Relaxed point defects in Cs2Zn3S4 (Ibam)

Each is one defect in a periodic cell, named by the atoms that it adds and removes. Nearby atoms may have rearranged, and its site needn't be the most stable one. Unless it was free, the lattice is the bulk crystal's, which may come from another functional.

P in place of one S atom (Cs12PS23Zn18, charge +1), relaxed in r2SCAN:
54
Lattice="0 11.3424 0 8.7483 5.6712 -7.0058 -8.7483 5.6712 -7.0058" pbc="T T T"
S -1.415 18.616 -11.868
S 1.642 9.765 -11.825
S -1.477 12.974 -11.731
P 1.545 16.077 -11.393
Zn -0.182 8.977 -10.822
Zn 2.927 19.426 -10.687
Zn -0.542 16.959 -10.61
Zn 2.888 11.313 -10.463
Zn -2.849 11.397 -10.516
Zn -2.934 14.436 -10.497
Zn -3.006 19.619 -10.475
Zn 0.082 14.134 -10.359
Zn 2.932 14.445 -10.397
S 1.646 17.65 -9.803
S 4.077 9.661 -9.259
S -1.562 9.796 -9.231
S -4.204 12.836 -9.244
S 1.611 12.827 -9.16
S 4.63 15.479 -9.169
S -4.562 18.532 -9.184
S -1.439 15.541 -9.086
Cs 7.149 9.977 -7.096
Cs -7.205 12.738 -7.133
Cs 7.39 15.695 -7.136
Cs -1.588 7.027 -6.953
Cs 4.345 6.995 -6.974
Cs -7.379 7.065 -6.989
Cs -4.437 9.988 -7.01
Cs 1.374 9.974 -6.967
Cs -1.337 12.7 -7.013
Cs 4.45 12.72 -7.021
Cs -4.327 15.643 -7.014
Cs 1.558 15.612 -6.931
S -4.102 12.828 -4.913
S -1.294 4.167 -4.79
S 4.564 4.221 -4.768
S -4.612 7.179 -4.753
S 1.302 7.173 -4.833
S -1.632 9.794 -4.831
S 4.235 9.85 -4.812
S 1.659 12.884 -4.794
Zn -2.922 3.073 -3.539
Zn 2.914 3.146 -3.48
Zn 0.006 5.667 -3.518
Zn -2.925 8.218 -3.504
Zn 2.927 8.246 -3.544
Zn 0.001 8.761 -3.538
Zn -2.901 11.317 -3.532
Zn 2.929 11.356 -3.518
Zn 0.004 13.909 -3.514
S 1.63 9.835 -2.254
S 1.279 4.167 -2.19
S -1.283 7.168 -2.234
S -1.625 12.85 -2.229

P in place of one S atom (Cs12PS23Zn18, charge +3), loosely relaxed in r2SCAN:
54
Lattice="0 11.3424 0 8.7483 5.6712 -7.0058 -8.7483 5.6712 -7.0058" pbc="T T T"
S -1.375 18.814 -11.984
S 1.63 9.944 -11.891
S -1.566 12.725 -11.906
P 0.773 15.488 -10.803
Zn 0.035 17.598 -10.822
Zn -2.847 14.323 -10.724
Zn 0.001 8.988 -10.615
Zn -3.109 11.358 -10.614
Zn -3.036 19.646 -10.632
Zn 2.963 19.677 -10.577
Zn 3.056 11.287 -10.51
Zn -0.17 11.945 -10.297
Zn 2.756 14.254 -10.325
S -0.767 15.112 -9.519
S -1.469 10.137 -9.277
S 4.408 15.502 -9.266
S 1.282 18.667 -9.286
S 4.269 9.804 -9.241
S -4.069 12.964 -9.23
S -4.449 18.598 -9.187
S 1.618 12.551 -9.097
Cs -7.161 12.831 -7.188
Cs 7.352 15.721 -7.249
Cs -7.367 7.031 -7.112
Cs 4.271 7.049 -7.073
Cs -4.409 10.038 -7.051
Cs 7.172 10.022 -7.116
Cs 4.456 12.706 -7.059
Cs -1.516 7.129 -6.962
Cs -4.276 15.702 -7.008
Cs 1.594 15.644 -6.891
Cs 1.423 9.976 -6.843
Cs -1.342 12.698 -6.77
S -4.26 12.878 -4.873
S -1.253 4.194 -4.839
S 4.44 4.187 -4.813
S 1.347 7.205 -4.756
S -4.688 7.285 -4.801
S -1.66 9.844 -4.799
S 4.332 9.882 -4.798
S 1.666 12.866 -4.741
Zn -2.873 3.115 -3.567
Zn -2.998 11.361 -3.564
Zn 0.002 5.705 -3.506
Zn -2.958 8.274 -3.536
Zn 2.957 8.296 -3.486
Zn 0.001 8.813 -3.526
Zn 2.989 11.385 -3.48
Zn -0.004 13.921 -3.498
Zn 2.852 3.131 -3.449
S -1.324 7.216 -2.264
S -1.668 12.844 -2.282
S 1.254 4.187 -2.152
S 1.668 9.878 -2.25

P in place of one S atom (Cs12PS23Zn18, atomic moments summing to 0.5 μB), relaxed in r2SCAN:
54
Lattice="0 11.3424 0 8.7483 5.6712 -7.0058 -8.7483 5.6712 -7.0058" pbc="T T T"
S 1.632 9.81 -11.818
S -1.554 12.921 -11.773
P 1.376 15.628 -11.798
S -1.346 18.551 -11.845
Zn 2.914 14.368 -10.555
Zn -0.141 16.991 -10.566
Zn -0.007 8.755 -10.548
Zn 2.903 11.309 -10.492
Zn -2.875 11.364 -10.518
Zn -2.906 14.464 -10.503
Zn 2.911 19.532 -10.544
Zn -2.939 19.597 -10.518
Zn 0.073 14.018 -10.449
S 1.263 18.457 -9.29
S -1.614 9.822 -9.238
S 4.185 9.775 -9.217
S 1.631 12.804 -9.174
S -4.201 12.855 -9.24
S -1.342 15.529 -9.157
S 4.527 15.469 -9.249
S -4.561 18.545 -9.226
Cs 7.169 9.983 -7.055
Cs -7.195 12.763 -7.077
Cs -7.361 7.028 -7.011
Cs -1.55 7.042 -7.011
Cs 4.299 7.035 -7.001
Cs 1.362 9.938 -7.024
Cs -4.418 9.973 -7.039
Cs -1.359 12.707 -7.021
Cs 4.448 12.719 -7.019
Cs -4.295 15.629 -7.014
Cs 1.547 15.647 -7.037
Cs 7.375 15.658 -7.025
S -1.286 4.149 -4.801
S 4.553 4.196 -4.807
S -4.528 7.111 -4.801
S 1.282 7.178 -4.806
S -1.638 9.812 -4.815
S 4.212 9.837 -4.805
S -4.191 12.839 -4.823
S 1.638 12.873 -4.819
Zn -2.918 3.092 -3.518
Zn 2.912 3.138 -3.522
Zn -0.008 5.665 -3.51
Zn -2.922 8.207 -3.521
Zn 2.919 8.24 -3.529
Zn -0.002 8.782 -3.521
Zn -2.924 11.321 -3.519
Zn 2.921 11.36 -3.526
Zn 0 13.893 -3.514
S 1.275 4.152 -2.213
S -1.284 7.187 -2.219
S 1.631 9.843 -2.24
S -1.635 12.837 -2.223

P in place of one S atom (Cs12PS23Zn18, charge +2, atomic moments summing to 0.5 μB), relaxed in r2SCAN:
54
Lattice="0 11.3424 0 8.7483 5.6712 -7.0058 -8.7483 5.6712 -7.0058" pbc="T T T"
S -1.541 12.683 -11.916
S -1.355 18.755 -11.938
S 1.518 10.057 -11.792
P 0.75 15.363 -11.151
Zn -0.047 17.443 -10.674
Zn -3.074 11.399 -10.587
Zn -2.69 14.354 -10.65
Zn -2.974 19.687 -10.592
Zn -0.028 8.848 -10.546
Zn 0.005 11.712 -10.497
Zn 2.922 19.655 -10.467
Zn 3.091 11.344 -10.445
Zn 2.7 14.259 -10.392
S -0.751 15.342 -9.639
S -1.523 10.076 -9.265
S 4.372 15.501 -9.291
S 4.272 9.808 -9.223
S -4.053 12.997 -9.219
S -4.451 18.612 -9.194
S 1.241 18.67 -9.223
S 1.595 12.586 -9.084
Cs 7.296 15.683 -7.221
Cs -7.39 7.075 -7.137
Cs 7.167 10.002 -7.099
Cs -7.221 12.819 -7.124
Cs 4.282 7.058 -7.033
Cs -4.433 10.058 -7.033
Cs 4.455 12.74 -7.012
Cs -4.299 15.727 -6.998
Cs 1.566 15.659 -6.975
Cs -1.511 7.121 -6.943
Cs -1.326 12.76 -6.902
Cs 1.452 9.958 -6.824
S -1.254 4.19 -4.845
S 4.46 4.213 -4.802
S -4.657 7.261 -4.811
S -1.679 9.869 -4.788
S 4.383 9.859 -4.765
S -4.306 12.923 -4.843
S 1.683 12.875 -4.759
S 1.345 7.211 -4.749
Zn -2.886 3.119 -3.581
Zn 2.879 3.141 -3.457
Zn 0.006 5.697 -3.511
Zn -2.984 8.286 -3.525
Zn 3.002 8.305 -3.513
Zn 0.002 8.818 -3.525
Zn -3.029 11.375 -3.544
Zn 3.033 11.388 -3.496
Zn 0.003 13.916 -3.52
S -1.324 7.218 -2.276
S 1.68 9.881 -2.262
S -1.673 12.862 -2.282
S 1.255 4.184 -2.169
